Relaxed crystal structures

ZrIn3 (I4/mmm), relaxed in r2SCAN:
{"group": "I4/mmm", "cell": {"a": 4.325, "c": 19.055}, "sites": [["Zr", "4e", 0, 0, 0.1191], ["In", "4c", 0, 0.5, 0], ["In", "4d", 0, 0.5, 0.25], ["In", "4e", 0, 0, 0.3762]]}

PdIn3 (Cmcm), relaxed in r2SCAN:
{"group": "Cmcm", "cell": {"a": 4.542, "b": 17.592, "c": 4.583}, "sites": [["Pd", "4c", 0, 0.8417, 0.25], ["In", "4c", 0, 0.2533, 0.25], ["In", "4c", 0, 0.4368, 0.25], ["In", "4c", 0, 0.0731, 0.25]]}

PdIn3 (Cmcm), relaxed in r2SCAN:
{"group": "Cmcm", "cell": {"a": 4.119, "b": 9.786, "c": 8.611}, "sites": [["Pd", "4c", 0, 0.7176, 0.25], ["In", "4c", 0, 0.4326, 0.25], ["In", "8f", 0, 0.1426, 0.0465]]}
